Relaxed point defects in In6MoO12 (R-3)

Each is one defect in a periodic cell, named by the atoms that it adds and removes. Nearby atoms may have rearranged, and its site needn't be the most stable one. Unless it was free, the lattice is the bulk crystal's, which may come from another functional.

Li in place of one In atom (In23LiMo4O48), loosely relaxed in r2SCAN:
76
Lattice="-4.7544 -8.2349 0 4.7544 -8.2349 0 0 -5.49 11.9321" pbc="T T T"
In 0.865 -13.041 0.202
In -2.238 -10.624 0.196
In 1.3 -9.164 0.208
O -1.148 -12.569 0.525
O 1.992 -11.101 0.486
O -0.877 -9.156 0.561
O 1.025 -15.121 0.971
O -4.11 -9.624 1.109
O 3.167 -7.994 1.069
O 1.542 -5.563 1.929
O -0.766 -4.1 1.886
O -1.029 -6.827 1.971
O 0.853 -12.735 2.378
O 1.146 -9.279 2.41
O -2.013 -10.796 2.463
In 2.211 -11.217 2.73
In -1.31 -12.76 2.761
In -0.868 -8.887 2.872
In 1.365 -14.706 3.029
Mo -0.025 -5.491 3
In -3.875 -10.242 3.244
In 2.614 -7.944 3.225
O -0.758 -14.639 3.535
O 3.634 -9.89 3.502
O -2.819 -8.349 3.697
O 0.661 -6.904 4.012
O -1.782 -5.448 4.104
O 0.734 -4.181 4.081
O -0.934 -12.077 4.79
O 1.606 -11.12 4.838
O -0.551 -9.356 4.953
O 2.718 -8.126 5.36
O -3.906 -10.123 5.457
Li -1.107 -14.652 5.601
In 3.396 -10.013 5.782
Mo 0.063 -11.054 5.902
In -2.447 -8.714 5.91
In 0.849 -7.593 6.135
O 0.804 -15.115 6.211
In 2.502 -13.517 6.202
In -3.403 -12.043 6.195
O 3.852 -11.942 6.539
O -1.182 -7.124 6.516
O -2.711 -13.946 6.568
O 0.74 -12.378 7.024
O -1.593 -10.814 6.95
O 0.985 -9.667 7.009
O 0.04 -15.151 7.444
O -0.915 -17.774 7.91
O 1.8 -16.921 8.061
O 2.76 -13.584 8.448
O -3.627 -12.024 8.435
O 0.776 -7.275 8.381
In -2.631 -13.992 8.741
In 3.866 -11.689 8.736
In -1.337 -7.301 8.746
Mo 0.081 -16.524 8.953
In -2.124 -10.681 9.042
In 1.396 -9.173 9.07
In 0.873 -13.013 9.165
O -1.142 -12.69 9.443
O 1.989 -11.122 9.516
O -0.755 -9.201 9.538
O -1.619 -16.008 9.715
O 0.901 -15.126 9.977
O 0.548 -17.858 10.081
O -3.184 -13.902 10.872
O 4.086 -12.234 10.881
O -0.942 -6.785 10.873
O -2.011 -10.801 11.284
O 0.812 -12.737 11.405
O 1.187 -9.249 11.36
In 2.206 -11.225 11.734
In -0.858 -8.961 11.715
In -1.442 -12.743 11.752
Mo 4.703 -13.744 11.909

Li in place of one In atom (In23LiMo4O48, charge +2), loosely relaxed in r2SCAN:
76
Lattice="-4.7544 -8.2349 0 4.7544 -8.2349 0 0 -5.49 11.9321" pbc="T T T"
Mo 4.706 -8.222 0.01
In 1.373 -9.209 0.123
In -2.293 -10.626 0.247
In 0.923 -13.088 0.373
O -1.128 -12.615 0.545
O 1.996 -11.141 0.547
O -0.836 -9.221 0.495
O 3.107 -7.969 1.027
O 0.915 -15.211 1.114
O 0.496 -1.529 1.108
O -0.902 -6.865 1.949
O 1.526 -5.64 1.942
O -0.785 -4.085 1.994
O 1.121 -9.295 2.376
O 0.855 -12.775 2.506
O -2.059 -10.79 2.454
In -1.406 -12.751 2.719
In 2.168 -11.159 2.786
In -0.886 -8.935 2.793
Mo -0.09 -5.506 3.017
In 2.496 -7.827 3.062
In 1.212 -14.751 3.243
In -3.962 -10.242 3.261
O -0.895 -14.603 3.545
O -2.786 -8.4 3.623
O 3.527 -9.722 3.674
O 0.806 -6.959 4.126
O -1.688 -5.578 4.125
O 0.791 -4.198 4.062
O -1.026 -12.162 4.844
O 1.615 -11.243 4.879
O -0.555 -9.481 4.895
Li -1.198 -14.056 5.445
O -3.858 -10.141 5.479
O 0.922 -15.114 5.731
Mo -0.019 -11.057 5.823
O -1.275 -16.071 5.863
In 3.33 -10.017 5.869
In -2.446 -8.687 5.858
In 2.476 -13.494 6.212
In -3.501 -12.056 6.186
In 0.868 -7.445 6.201
O 3.859 -11.968 6.538
O -1.208 -7.146 6.522
O -0.306 -15.371 6.609
O -2.726 -13.901 6.623
O 1.363 -9.469 6.805
O 0.719 -12.388 7.014
O -1.338 -10.662 7.085
O -0.741 -17.882 7.943
O 1.703 -16.822 8.027
O 2.756 -13.572 8.429
O -3.572 -11.987 8.44
O 0.699 -7.234 8.417
In 3.889 -11.759 8.743
In -2.645 -14.013 8.816
In -1.401 -7.285 8.796
In 1.372 -9.158 9.009
Mo 0.115 -16.693 9.064
In 0.887 -12.933 9.137
In -2.056 -10.744 9.137
O -1.611 -15.994 9.504
O -1.139 -12.713 9.478
O 2.024 -11.078 9.496
O -0.782 -9.193 9.557
O 0.846 -15.096 9.773
O 0.538 -17.877 10.27
O 4.142 -12.291 10.847
O 3.677 -15.008 10.922
O -3.175 -13.976 10.958
O 1.2 -9.256 11.331
O 0.868 -12.778 11.351
O -1.989 -10.839 11.383
In -1.333 -12.784 11.735
In 2.201 -11.225 11.738
In -0.821 -8.886 11.767

Li in place of one In atom (In23LiMo4O48, charge +4), loosely relaxed in r2SCAN:
76
Lattice="-4.7544 -8.2349 0 4.7544 -8.2349 0 0 -5.49 11.9321" pbc="T T T"
In -2.173 -10.672 0.093
In 1.265 -9.161 0.184
In 0.924 -13.075 0.264
O -1.126 -12.611 0.488
O 2.024 -11.087 0.481
O -0.864 -9.181 0.6
O 3.005 -7.743 0.875
O -3.613 -6.915 0.922
O 0.231 -1.24 1.334
O 1.518 -5.559 2.004
O -0.733 -3.987 2.035
O -0.937 -6.804 2.055
O 0.87 -12.72 2.396
O -2.176 -10.789 2.405
O 1.112 -9.246 2.388
In -1.334 -12.695 2.697
In 2.175 -11.117 2.713
In -0.937 -8.983 2.812
In 1.389 -14.722 2.993
In 2.509 -7.765 2.989
Mo -0.062 -5.441 3.034
In -4.044 -10.199 3.302
O -0.742 -14.639 3.354
O -2.809 -8.363 3.684
O 3.384 -9.67 3.789
O 0.866 -6.863 4.146
O -1.73 -5.523 4.133
O 0.712 -4.144 4.216
O 1.362 -11.411 4.741
O -1.239 -12.278 4.929
O -0.554 -9.444 4.939
Li -0.875 -14.2 5.121
O -4.056 -9.965 5.477
Mo -0.04 -11.178 5.822
O -1.825 -15.755 5.932
In 3.303 -9.888 5.925
In -2.507 -8.687 5.861
In 0.649 -7.809 5.995
O 0.771 -14.92 6.092
In 2.539 -13.468 6.183
In -3.454 -11.849 6.167
O -1.266 -7.149 6.487
O 3.797 -11.866 6.556
O 1.298 -9.683 6.794
O -1.456 -14.745 6.895
O -1.686 -10.645 6.933
O 0.583 -12.254 7.122
O 0.02 -14.943 7.28
O -0.806 -17.77 7.936
O 1.68 -16.724 8.023
O -3.542 -12.285 8.246
O 0.821 -7.255 8.156
O 2.696 -13.608 8.392
In 3.913 -11.8 8.725
In -1.294 -7.285 8.709
In -2.63 -14.193 9.032
In -2.015 -10.85 9.048
In 1.421 -9.218 8.995
Mo 0.183 -16.703 9.089
In 0.873 -12.98 9.226
O -0.738 -9.218 9.399
O -1.179 -12.792 9.474
O 2.063 -11.14 9.532
O -1.627 -16.127 9.709
O 0.803 -15.156 9.939
O 0.661 -18.042 10.118
O -0.459 -20.557 10.769
O -0.904 -6.814 10.839
O -3.108 -14.198 11.077
O -1.927 -10.805 11.287
O 0.744 -12.731 11.382
O 1.163 -9.261 11.361
In -0.849 -8.962 11.676
In -1.452 -12.759 11.829
In 2.188 -11.26 11.767
Mo 4.666 -13.763 11.921

Li in place of one In atom (In23LiMo4O48, charge -1, atomic moments summing to 0.9 μB), loosely relaxed in r2SCAN:
76
Lattice="-4.7544 -8.2349 0 4.7544 -8.2349 0 0 -5.49 11.9321" pbc="T T T"
Mo 0.002 -16.461 0.031
In 0.87 -13.02 0.183
In -2.201 -10.69 0.167
In 1.376 -9.203 0.208
O -1.138 -12.622 0.541
O 1.969 -11.149 0.569
O -0.836 -9.173 0.551
O -4.09 -9.708 1.047
O 0.903 -15.164 1.068
O 3.157 -8.091 1.082
O -0.904 -6.794 1.889
O 1.542 -5.616 1.855
O -0.678 -3.949 1.983
O 0.84 -12.781 2.426
O -1.982 -10.787 2.395
O 1.133 -9.302 2.457
In -1.439 -12.756 2.778
In 2.189 -11.248 2.832
In -0.88 -8.961 2.84
Mo -0.047 -5.534 2.951
In -3.904 -10.322 3.182
In 2.544 -7.911 3.211
In 1.198 -14.671 3.284
O -0.925 -14.601 3.534
O -2.804 -8.378 3.492
O 3.617 -9.818 3.556
O 0.683 -6.867 4.048
O -1.567 -5.334 4.041
O 1.06 -4.156 3.985
O -0.83 -11.996 4.75
O 1.677 -11.15 4.943
O -0.602 -9.296 4.996
O 1.083 -14.814 5.443
O -3.887 -10.05 5.437
O 2.752 -8.047 5.423
Li -0.853 -14.682 5.733
In 3.369 -10.011 5.793
In -2.575 -8.443 5.751
Mo -0.027 -11.022 6.002
In -3.436 -12.024 6.087
In 0.793 -7.638 6.129
In 2.473 -13.429 6.168
O -2.733 -13.979 6.469
O 3.899 -11.943 6.529
O -1.161 -7.066 6.571
O -1.587 -10.87 7.029
O 0.997 -9.651 7.023
O 0.674 -12.367 7.08
O -0.615 -15.067 7.832
O -0.901 -17.794 7.874
O 1.64 -16.699 7.941
O -3.579 -12.174 8.312
O 2.764 -13.541 8.437
O 0.848 -7.292 8.409
In -2.513 -14.044 8.705
In 3.954 -11.621 8.781
In -1.338 -7.253 8.783
Mo -0.02 -16.406 8.852
In -2.264 -10.682 9.142
In 1.335 -9.207 9.135
In 0.898 -13.004 9.173
O -1.125 -12.657 9.473
O 2.015 -11.126 9.509
O -0.852 -9.196 9.505
O 0.612 -18.145 9.97
O -1.598 -16.333 9.984
O 0.918 -15.226 10.029
O -3.158 -13.884 10.863
O 4.046 -12.343 10.855
O -0.976 -6.835 10.909
O 0.864 -12.793 11.371
O -1.953 -10.83 11.407
O 1.133 -9.328 11.378
In -1.349 -12.785 11.7
In 2.215 -11.245 11.722
In -0.86 -8.906 11.764

Li in place of one In atom (In23LiMo4O48, charge +1, atomic moments summing to 0.9 μB), loosely relaxed in r2SCAN:
76
Lattice="-4.7544 -8.2349 0 4.7544 -8.2349 0 0 -5.49 11.9321" pbc="T T T"
In 1.306 -9.178 0.186
In 0.882 -13.074 0.271
In -2.251 -10.647 0.255
O 1.97 -11.117 0.468
O -0.87 -9.177 0.532
O -1.153 -12.593 0.562
O 1.026 -15.143 0.987
O -4.113 -9.657 1.107
O 3.185 -7.992 1.09
O 1.536 -5.577 1.923
O -0.775 -4.101 1.877
O -1.032 -6.83 1.965
O 0.864 -12.739 2.409
O 1.151 -9.277 2.394
O -1.998 -10.79 2.487
In 2.222 -11.207 2.705
In -1.301 -12.757 2.773
In -0.857 -8.878 2.864
In 1.378 -14.72 3.045
Mo -0.01 -5.49 2.986
In -3.874 -10.233 3.242
In 2.607 -7.94 3.222
O 3.633 -9.881 3.504
O -0.758 -14.636 3.55
O -2.8 -8.357 3.721
O 0.645 -6.898 4.023
O -1.781 -5.44 4.105
O 0.738 -4.178 4.072
O -0.945 -12.079 4.816
O 1.624 -11.129 4.82
O -0.492 -9.357 4.949
O -3.905 -10.12 5.447
O 2.704 -8.102 5.362
Li -1.248 -14.566 5.523
In 3.407 -9.987 5.752
Mo 0.107 -11.059 5.877
In -2.395 -8.806 5.92
In 0.814 -7.603 6.135
In 2.574 -13.465 6.173
In -3.39 -12.028 6.195
O 0.748 -15.114 6.254
O -1.264 -7.143 6.509
O -2.752 -13.944 6.578
O 3.877 -11.894 6.552
O -1.589 -10.77 6.938
O 0.775 -12.382 7
O 1.007 -9.673 7.013
O 0.005 -15.008 7.383
O -0.841 -17.723 7.846
O 1.738 -16.912 8.092
O 2.77 -13.574 8.415
O -3.611 -12.012 8.446
O 0.714 -7.269 8.366
In 3.882 -11.723 8.749
In -2.654 -14.015 8.752
In -1.389 -7.295 8.772
Mo 0.075 -16.653 9.037
In -2.049 -10.749 9.035
In 0.889 -12.998 9.149
In 1.361 -9.157 9.073
O -1.131 -12.718 9.434
O 2.02 -11.098 9.495
O -0.777 -9.202 9.532
O -1.621 -15.97 9.611
O 0.906 -15.141 9.869
O 0.39 -17.935 10.196
O -3.2 -13.914 10.874
O 4.065 -12.279 10.877
O -0.981 -6.805 10.896
O -2.02 -10.814 11.271
O 1.196 -9.25 11.341
O 0.836 -12.76 11.377
In -1.444 -12.76 11.747
In 2.219 -11.232 11.722
In -0.859 -8.967 11.713
Mo 4.695 -13.758 11.918

Li in place of one In atom (In23LiMo4O48, charge +3, atomic moments summing to 0.9 μB), loosely relaxed in r2SCAN:
76
Lattice="-4.7544 -8.2349 0 4.7544 -8.2349 0 0 -5.49 11.9321" pbc="T T T"
In 1.351 -9.215 0.126
In -2.323 -10.609 0.256
In 0.922 -13.093 0.364
O -1.133 -12.617 0.537
O 1.994 -11.146 0.546
O -0.847 -9.218 0.507
O 3.111 -7.958 1.017
O 0.941 -15.21 1.085
O 0.474 -1.527 1.128
O -0.906 -6.858 1.968
O 1.542 -5.66 1.968
O -0.781 -4.079 2.005
O 1.117 -9.291 2.368
O 0.852 -12.776 2.502
O -2.069 -10.789 2.461
In -1.398 -12.751 2.701
In 2.161 -11.145 2.775
In -0.895 -8.944 2.788
In 2.464 -7.789 3.025
Mo -0.105 -5.496 3.028
In 1.24 -14.761 3.181
In -3.979 -10.232 3.261
O -0.878 -14.612 3.576
O 3.502 -9.688 3.717
O -2.783 -8.399 3.658
O 0.815 -6.946 4.141
O -1.689 -5.578 4.138
O 0.778 -4.187 4.075
O -1.057 -12.128 4.834
O 1.612 -11.288 4.872
O -0.507 -9.463 4.896
Li -1.277 -13.955 5.372
O -3.883 -10.134 5.487
O 0.934 -15.053 5.718
Mo -0.011 -11.063 5.811
O -1.136 -15.97 5.9
In 3.318 -10.056 5.857
In -2.408 -8.75 5.868
In 2.498 -13.466 6.216
In -3.498 -12.067 6.183
In 0.799 -7.451 6.191
O -1.258 -7.15 6.52
O -0.212 -15.278 6.555
O -2.718 -13.935 6.606
O 3.874 -11.966 6.555
O 1.428 -9.439 6.772
O 0.699 -12.379 7.015
O -1.336 -10.611 7.071
O -0.738 -17.842 7.905
O 1.647 -16.767 7.999
O 2.746 -13.564 8.427
O -3.563 -11.999 8.418
O 0.675 -7.242 8.398
In 3.898 -11.745 8.748
In -2.663 -14.028 8.822
In -1.433 -7.285 8.802
In 1.361 -9.154 9.01
Mo 0.105 -16.707 9.099
In -2.041 -10.773 9.139
In 0.889 -12.931 9.156
O -1.613 -16 9.506
O -1.142 -12.738 9.472
O 2.03 -11.07 9.491
O -0.801 -9.192 9.538
O 0.855 -15.125 9.811
O 0.538 -17.943 10.249
O 4.155 -12.309 10.831
O 3.679 -15.016 10.917
O -3.174 -14.02 10.962
O 1.188 -9.253 11.327
O 0.86 -12.776 11.355
O -1.975 -10.842 11.38
In -1.352 -12.791 11.743
In 2.181 -11.214 11.746
In -0.83 -8.897 11.76
Mo 4.689 -13.724 11.923

Cr in place of one In atom (CrIn23Mo4O48, charge +3), loosely relaxed in r2SCAN:
76
Lattice="-4.7544 -8.2349 0 4.7544 -8.2349 0 0 -5.49 11.9321" pbc="T T T"
In 1.296 -9.216 0.194
In 0.866 -13.121 0.265
In -2.25 -10.686 0.263
O -1.146 -12.592 0.531
O 1.985 -11.16 0.497
O -0.902 -9.177 0.581
O 3.157 -8.062 1.046
O -3.72 -6.951 1.016
O -4.139 -9.68 1.119
O -0.915 -6.769 1.924
O 1.599 -5.708 1.969
O -0.674 -3.986 1.961
O 0.84 -12.786 2.435
O 1.134 -9.357 2.376
O -2.038 -10.858 2.523
In 2.154 -11.211 2.739
In -1.381 -12.798 2.774
In -0.84 -8.884 2.83
Mo -0.066 -5.435 2.955
In 1.315 -14.731 3.12
In 2.476 -7.842 3.084
In -3.948 -10.242 3.208
O -0.821 -14.666 3.521
O -2.751 -8.377 3.624
O 3.495 -9.833 3.691
O 0.641 -7.174 4.019
O -1.602 -5.462 4.075
O 0.922 -4.325 4.111
O 1.413 -11.481 4.818
O -0.688 -9.751 4.837
O -0.936 -12.868 5.299
O -3.895 -10.096 5.403
O -1.647 -15.943 5.515
O 0.928 -14.753 5.454
Cr -0.755 -14.468 5.848
In 3.495 -9.877 5.843
In -2.44 -8.698 5.796
Mo 0.195 -10.906 6.036
In 2.546 -13.441 6.146
In 0.85 -7.379 6.094
In -3.401 -11.994 6.197
O 3.846 -11.859 6.526
O -1.217 -7.162 6.464
O -2.769 -13.923 6.589
O 1.239 -9.518 6.727
O -1.56 -10.772 6.94
O 0.749 -12.156 7.238
O -0.51 -14.627 7.482
O -0.954 -17.652 7.89
O 1.531 -16.61 7.86
O 0.787 -7.324 8.328
O 2.751 -13.58 8.367
O -3.615 -12.035 8.411
In -1.36 -7.286 8.708
In -2.582 -14.069 8.79
In 3.879 -11.726 8.754
Mo 0.092 -16.589 9.058
In -2.047 -10.831 9.088
In 1.418 -9.144 9.134
In 0.892 -13.008 9.22
O -0.823 -9.206 9.415
O -1.144 -12.734 9.517
O 2.026 -11.083 9.507
O -1.616 -16.035 9.787
O 0.893 -15.134 9.925
O 0.579 -17.92 10.088
O -0.96 -6.811 10.841
O -3.22 -13.923 10.869
O 4.088 -12.247 10.898
O -1.992 -10.814 11.314
O 0.844 -12.786 11.392
O 1.143 -9.279 11.36
In -0.884 -8.946 11.668
In -1.435 -12.775 11.766
In 2.21 -11.258 11.757
Mo 4.706 -13.772 11.896

Cr in place of one In atom (CrIn23Mo4O48, charge +1, atomic moments summing to 1.8 μB), loosely relaxed in r2SCAN:
76
Lattice="-4.7544 -8.2349 0 4.7544 -8.2349 0 0 -5.49 11.9321" pbc="T T T"
In -2.219 -10.684 0.147
In 0.861 -13.053 0.231
In 1.332 -9.198 0.204
O -1.138 -12.582 0.539
O -0.878 -9.161 0.546
O 1.994 -11.136 0.568
O -4.14 -9.7 1.038
O 3.146 -8.059 1.036
O 0.92 -15.169 1.096
O -0.837 -6.814 1.924
O 1.638 -5.705 1.949
O -0.677 -4.03 1.988
O -2.042 -10.771 2.411
O 1.102 -9.295 2.441
O 0.813 -12.776 2.451
In -1.455 -12.743 2.772
In 2.146 -11.197 2.824
In -0.914 -8.956 2.815
Mo -0.067 -5.502 2.996
In 2.508 -7.842 3.095
In 1.206 -14.68 3.235
In -3.955 -10.287 3.187
O 3.568 -9.783 3.553
O -2.816 -8.353 3.573
O -0.948 -14.576 3.765
O 0.976 -4.151 4.021
O 0.768 -6.864 4.122
O -1.61 -5.486 4.069
O -0.824 -11.951 4.715
O 1.729 -11.274 4.954
O -0.548 -9.3 4.973
O -3.917 -10.048 5.44
O 0.889 -14.777 5.508
O 2.878 -8.016 5.494
Cr -0.931 -14.779 5.838
In 3.36 -10.069 5.82
In -2.563 -8.525 5.77
Mo -0.021 -11.045 5.992
In 0.698 -7.759 6.036
In -3.415 -11.991 6.124
In 2.459 -13.398 6.153
O -2.228 -13.71 6.42
O 3.95 -12 6.524
O -1.247 -7.062 6.489
O 1.132 -9.679 6.939
O -1.557 -10.749 7.008
O 0.622 -12.394 7.074
O -0.658 -15.168 7.699
O -0.868 -17.865 7.92
O 1.626 -16.626 7.905
O 0.861 -7.241 8.191
O -3.552 -12.139 8.338
O 2.736 -13.549 8.405
In -2.441 -14.09 8.719
In -1.313 -7.237 8.71
In 3.932 -11.711 8.757
Mo 0.047 -16.51 8.93
In -2.19 -10.726 9.15
In 1.379 -9.179 9.081
In 0.9 -12.988 9.206
O -1.119 -12.651 9.488
O 2.008 -11.124 9.502
O -0.827 -9.166 9.451
O -1.687 -16.212 9.899
O 0.675 -17.918 10.023
O 0.822 -15.146 9.991
O -3.181 -13.851 10.847
O -0.961 -6.773 10.837
O 4.109 -12.221 10.878
O 0.852 -12.774 11.396
O -1.98 -10.809 11.385
O 1.121 -9.322 11.372
In -1.346 -12.755 11.724
In 2.218 -11.244 11.741
In -0.865 -8.888 11.725
Mo -4.745 -13.726 11.913

Cr in place of one In atom (CrIn23Mo4O48, charge -1), loosely relaxed in r2SCAN:
76
Lattice="-4.7544 -8.2349 0 4.7544 -8.2349 0 0 -5.49 11.9321" pbc="T T T"
Mo 4.739 -8.213 0.011
In -2.216 -10.66 0.137
In 0.863 -13.012 0.206
In 1.344 -9.196 0.191
O -1.146 -12.578 0.537
O -0.854 -9.156 0.536
O 1.992 -11.127 0.569
O -4.129 -9.719 1.023
O 0.881 -15.135 1.102
O 3.142 -8.091 1.077
O -0.861 -6.82 1.91
O 1.64 -5.729 1.938
O -0.684 -4.006 1.988
O 0.808 -12.754 2.434
O -2.02 -10.761 2.397
O 1.102 -9.294 2.457
In -1.467 -12.742 2.781
In 2.157 -11.202 2.832
In -0.912 -8.942 2.82
Mo -0.071 -5.502 2.987
In 2.508 -7.844 3.141
In 1.194 -14.662 3.245
In -3.938 -10.293 3.178
O 3.594 -9.799 3.538
O -2.825 -8.36 3.553
O -0.952 -14.557 3.763
O 1.027 -4.148 3.99
O 0.723 -6.845 4.13
O -1.63 -5.455 4.053
O -0.802 -11.927 4.696
O 1.753 -11.259 4.962
O -0.571 -9.282 4.986
O -3.903 -10.059 5.44
O 2.819 -8.042 5.433
O 0.928 -14.801 5.461
In 3.381 -10.06 5.817
In -2.582 -8.503 5.786
Cr -0.904 -14.809 5.877
Mo -0.018 -11.044 6.006
In 0.698 -7.753 6.043
In -3.394 -12.026 6.118
In 2.47 -13.388 6.151
O -2.218 -13.742 6.488
O 3.979 -12.007 6.505
O -1.248 -7.048 6.503
O -1.557 -10.833 7.005
O 1.069 -9.681 6.961
O 0.651 -12.435 7.058
O -0.53 -15.312 7.57
O -0.967 -17.881 7.925
O 1.735 -16.823 7.961
O 0.852 -7.232 8.186
O 2.767 -13.533 8.418
O -3.564 -12.15 8.355
In -1.333 -7.251 8.729
In -2.509 -14.053 8.772
In 3.948 -11.652 8.773
Mo 0.034 -16.464 8.895
In -2.255 -10.632 9.125
In 1.407 -9.165 9.078
In 0.912 -12.975 9.199
O -1.118 -12.646 9.469
O 1.991 -11.117 9.519
O -0.766 -9.175 9.468
O -1.744 -16.098 9.887
O 0.599 -18.027 10.014
O 0.864 -15.113 9.969
O -3.174 -13.806 10.887
O 4.04 -12.281 10.881
O -0.977 -6.8 10.854
O 0.853 -12.768 11.4
O -1.966 -10.789 11.387
O 1.138 -9.323 11.393
In -1.341 -12.74 11.707
In 2.198 -11.224 11.746
In -0.849 -8.872 11.731

Cr in place of one In atom (CrIn23Mo4O48, atomic moments summing to 2.7 μB), loosely relaxed in r2SCAN:
76
Lattice="-4.7544 -8.2349 0 4.7544 -8.2349 0 0 -5.49 11.9321" pbc="T T T"
In 0.861 -13.038 0.22
In -2.209 -10.679 0.154
In 1.359 -9.191 0.198
O -1.133 -12.582 0.531
O -0.851 -9.166 0.539
O 1.982 -11.138 0.563
O -4.106 -9.698 1.034
O 0.9 -15.157 1.1
O 3.159 -8.066 1.072
O -0.851 -6.8 1.883
O 1.647 -5.685 1.924
O -0.678 -4.024 1.95
O -2.005 -10.777 2.405
O 1.129 -9.304 2.442
O 0.824 -12.778 2.451
In -1.438 -12.745 2.772
In 2.174 -11.218 2.82
In -0.877 -8.949 2.818
Mo -0.053 -5.513 2.978
In 1.23 -14.686 3.241
In -3.914 -10.297 3.181
In 2.536 -7.875 3.155
O 3.608 -9.817 3.535
O -2.785 -8.373 3.526
O -0.928 -14.565 3.749
O -1.596 -5.442 4.048
O 0.978 -4.163 3.991
O 0.718 -6.895 4.055
O -0.868 -11.973 4.75
O 1.709 -11.229 4.949
O -0.55 -9.308 4.98
O -3.867 -10.066 5.433
O 1.017 -14.852 5.456
O 2.842 -8.038 5.458
Cr -0.893 -14.703 5.817
In 3.386 -10.04 5.793
In -2.537 -8.491 5.754
Mo -0.026 -11.004 5.991
In -3.424 -12.027 6.124
In 0.811 -7.612 6.108
In 2.466 -13.411 6.152
O -2.606 -13.925 6.434
O 3.93 -11.975 6.516
O -1.179 -7.054 6.514
O 0.632 -12.429 7.039
O -1.548 -10.812 7.041
O 1.056 -9.655 6.975
O -0.639 -15.112 7.717
O -0.886 -17.833 7.904
O 1.636 -16.641 7.902
O 0.829 -7.27 8.343
O 2.745 -13.542 8.416
O -3.582 -12.109 8.364
In -2.497 -14.052 8.697
In -1.337 -7.244 8.734
In 3.914 -11.683 8.751
Mo 0.023 -16.473 8.913
In 1.357 -9.186 9.109
In 0.884 -12.991 9.174
In -2.229 -10.699 9.157
O -1.134 -12.651 9.477
O 1.997 -11.122 9.5
O -0.854 -9.173 9.49
O -1.654 -16.229 9.923
O 0.658 -17.915 10.012
O 0.857 -15.144 9.985
O -3.182 -13.843 10.858
O 4.089 -12.239 10.877
O -0.985 -6.775 10.875
O 0.86 -12.776 11.377
O -1.991 -10.821 11.387
O 1.128 -9.32 11.374
In -1.341 -12.766 11.707
In 2.216 -11.24 11.741
In -0.866 -8.898 11.738
Mo -4.749 -13.718 11.928

Cr in place of one In atom (CrIn23Mo4O48, charge +2, atomic moments summing to 0.9 μB), loosely relaxed in r2SCAN:
76
Lattice="-4.7544 -8.2349 0 4.7544 -8.2349 0 0 -5.49 11.9321" pbc="T T T"
In -2.231 -10.679 0.155
In 1.315 -9.201 0.203
In 0.883 -13.072 0.274
O -1.128 -12.58 0.525
O -0.882 -9.169 0.548
O 1.999 -11.131 0.559
O -4.166 -9.708 1.044
O 3.15 -8.049 1.019
O 0.95 -15.173 1.077
O -0.832 -6.815 1.939
O 1.641 -5.71 1.961
O -0.682 -4.031 2.003
O -2.061 -10.778 2.416
O 1.102 -9.278 2.432
O 0.824 -12.772 2.46
In -1.449 -12.751 2.77
In 2.142 -11.175 2.819
In -0.923 -8.968 2.81
Mo -0.081 -5.499 3.014
In 2.499 -7.8 3.065
In 1.197 -14.699 3.204
In -3.978 -10.284 3.186
O 3.546 -9.745 3.573
O -2.822 -8.351 3.597
O -0.914 -14.593 3.752
O 0.937 -4.145 4.043
O 0.786 -6.852 4.14
O -1.633 -5.519 4.08
O -0.804 -11.937 4.697
O 1.743 -11.295 4.955
O -0.532 -9.297 4.961
O -3.943 -10.041 5.44
O 0.809 -14.753 5.576
O 2.908 -7.963 5.561
In 3.352 -10.065 5.812
In -2.536 -8.583 5.772
Cr -0.913 -14.793 5.96
Mo -0.007 -11.047 5.974
In 0.674 -7.755 6.028
In -3.418 -11.969 6.129
In 2.462 -13.384 6.15
O -2.192 -13.699 6.294
O 3.951 -11.987 6.542
O -1.284 -7.072 6.479
O 1.161 -9.669 6.913
O -1.574 -10.721 6.977
O 0.606 -12.372 7.083
O -0.69 -15.079 7.691
O -0.856 -17.829 7.907
O 1.574 -16.59 7.889
O 0.855 -7.228 8.163
O -3.532 -12.161 8.33
O 2.725 -13.556 8.388
In 3.934 -11.747 8.75
In -1.319 -7.237 8.698
In -2.455 -14.122 8.798
Mo 0.083 -16.602 8.997
In -2.12 -10.78 9.136
In 1.378 -9.183 9.058
In 0.903 -12.994 9.211
O -0.831 -9.165 9.423
O -1.114 -12.671 9.499
O 2.026 -11.123 9.493
O -1.677 -16.195 9.849
O 0.805 -15.152 9.965
O 0.692 -17.945 10.053
O -0.954 -6.776 10.817
O -3.166 -13.885 10.87
O 4.128 -12.232 10.863
O 1.127 -9.309 11.346
O 0.857 -12.776 11.394
O -1.967 -10.804 11.374
In -1.353 -12.754 11.748
In 2.22 -11.239 11.741
In -0.86 -8.889 11.721
Mo -0.009 -5.503 11.906
